Relaxed structures from a DFT study of Mn on Si's site in SiC (P63mc); 4H polytype, on the hexagonal site of Si

They can include metastable forms, forms that only their symmetry keeps from distorting, and reference structures, such as a clean host or a free molecule. Many lattices were held, and may come from another functional. Learned potentials proposed many of the starting structures, and made any amorphous part.

A supercell with the defect (80 C, 1 Mn and 79 Si atoms, charge -2, net moment 5 μB), relaxed in HSE06:
160
Lattice="-6.1558 10.6622 0 7.6948 -2.6655 -10.0772 -12.3116 -5.3311 0" pbc="T T T"
Si -4.6 2.674 -10.066
Si -1.555 2.675 -10.065
Si -3.077 5.31 -10.066
C -6.156 -5.329 -8.19
C -3.076 -5.331 -8.191
C -7.694 -2.666 -8.188
C -4.615 -2.662 -8.191
C -1.538 -2.665 -8.19
C 1.54 -2.663 -8.186
C 4.616 -2.666 -8.193
C -9.235 0 -8.188
C -6.162 0 -8.195
C -3.075 0.005 -8.197
C 0.002 0.001 -8.186
C 3.074 0.002 -8.195
C -10.774 2.666 -8.189
C -7.698 2.661 -8.194
C -4.634 2.656 -8.162
C -1.52 2.658 -8.16
C 1.542 2.665 -8.185
C -6.15 5.332 -8.197
C 0 5.332 -8.188
C -3.076 5.351 -8.161
Si -4.616 -6.218 -7.55
Si -3.078 -3.554 -7.551
Si 0 -3.557 -7.559
Si -7.694 -0.889 -7.557
Si -4.617 -0.878 -7.567
Si -1.542 -0.886 -7.559
Si 1.536 -0.89 -7.558
Si 4.61 -0.892 -7.565
Si -9.235 1.779 -7.557
Si -3.078 1.782 -7.556
Si 3.079 1.776 -7.557
Si -7.686 4.438 -7.567
Si -4.614 4.44 -7.557
Si -1.542 4.442 -7.555
Si 1.536 4.442 -7.558
Si -0.003 7.109 -7.558
Si -6.153 -3.553 -7.55
Si -6.161 1.774 -7.549
Si 0.003 1.775 -7.545
Si -3.079 7.112 -7.546
C -7.712 -6.227 -5.69
C -9.234 -3.556 -5.662
C -6.156 -3.553 -5.664
C -3.079 -3.554 -5.666
C -10.773 -0.889 -5.661
C -7.697 -0.89 -5.662
C -4.619 -0.87 -5.692
C -1.543 -0.888 -5.663
C 1.532 -0.89 -5.663
C -12.314 1.779 -5.662
C -9.237 1.777 -5.662
C -6.163 1.774 -5.657
C -3.076 1.781 -5.659
C 0.005 1.774 -5.65
C -10.774 4.444 -5.664
C -7.681 4.434 -5.691
C -4.615 4.442 -5.66
C -1.536 4.445 -5.656
C -6.158 7.107 -5.664
C -3.082 7.111 -5.653
Si -6.17 -5.338 -5.022
Si -10.768 -2.666 -5.034
Si -7.687 -2.67 -5.032
Si -1.547 -2.669 -5.034
Si -4.616 -2.648 -5.023
Si -12.31 0.005 -5.036
Si -9.231 0.003 -5.037
Si -6.153 0 -5.035
Si -3.083 0.003 -5.036
Si -0.005 -0.002 -5.034
Si 3.076 -0.004 -5.037
Si -13.855 2.671 -5.034
Si -10.773 2.676 -5.033
Si -7.694 2.67 -5.034
Si -4.619 2.665 -5.04
Si -1.536 2.668 -5.037
Si -9.219 5.325 -5.022
Si -6.156 5.327 -5.037
Si -3.078 5.332 -5.037
Si -4.622 7.996 -5.036
C -4.613 -2.499 -3.21
C -12.462 5.244 -3.209
C -9.087 5.251 -3.21
C -9.269 -5.33 -3.149
C -10.773 -2.665 -3.145
C -7.695 -2.667 -3.148
C -12.305 0.002 -3.147
C -9.235 -0.001 -3.148
C -6.17 0.014 -3.146
C -3.063 0.027 -3.147
C -0.011 -0.001 -3.145
C -13.865 2.636 -3.146
C -7.687 2.646 -3.146
C -10.773 2.668 -3.148
C -4.615 2.664 -3.149
C -1.531 2.675 -3.146
C -6.123 5.333 -3.148
C -3.071 5.322 -3.147
C -7.696 7.996 -3.149
C -4.621 7.995 -3.147
Si -7.693 -4.464 -2.533
Si -10.784 -4.446 -2.521
Si -12.306 -1.771 -2.52
Si -9.224 -1.78 -2.521
Si -6.133 -1.774 -2.533
Si -3.096 -1.771 -2.534
Si -13.852 0.881 -2.521
Si -10.768 0.9 -2.522
Si -7.69 0.89 -2.522
Si -4.618 0.885 -2.526
Si -1.54 0.898 -2.521
Si -15.391 3.553 -2.526
Si -12.327 3.568 -2.532
Si -9.218 3.573 -2.533
Si -6.157 3.555 -2.526
Si -3.078 3.551 -2.522
Mn -10.774 6.219 -2.52
Si -7.697 6.2 -2.533
Si -4.606 6.216 -2.522
Si -6.166 8.88 -2.521
C -10.775 -4.443 -0.623
C -12.309 -1.775 -0.623
C -9.231 -1.777 -0.624
C -6.15 -1.776 -0.625
C -13.849 0.886 -0.623
C -10.77 0.89 -0.624
C -7.693 0.889 -0.621
C -4.617 0.889 -0.624
C -1.538 0.891 -0.622
C -15.391 3.553 -0.628
C -12.314 3.555 -0.625
C -9.228 3.558 -0.624
C -6.155 3.555 -0.625
C -3.077 3.553 -0.623
C -13.851 6.216 -0.625
C -7.692 6.217 -0.623
C -4.613 6.219 -0.621
C -9.234 8.886 -0.625
C -6.156 8.885 -0.622
C -10.771 6.22 -0.446
Si -10.77 -2.666 -0.002
Si -7.684 -2.671 -0.014
Si -12.309 0.002 -0.001
Si -9.232 0 -0.004
Si -6.155 -0.008 -0.005
Si -3.081 -0.009 -0.007
Si -0.002 -0.001 -0.002
Si -13.847 2.67 -0.008
Si -10.771 2.677 -0.014
Si -7.701 2.669 -0.005
Si -4.621 2.664 -0.006
Si -1.538 2.665 0
Si -15.384 5.331 -0.008
Si -6.162 5.332 -0.004
Si -3.077 5.33 -0.001
Si -7.704 7.991 -0.011
Si -4.617 7.997 -0.004
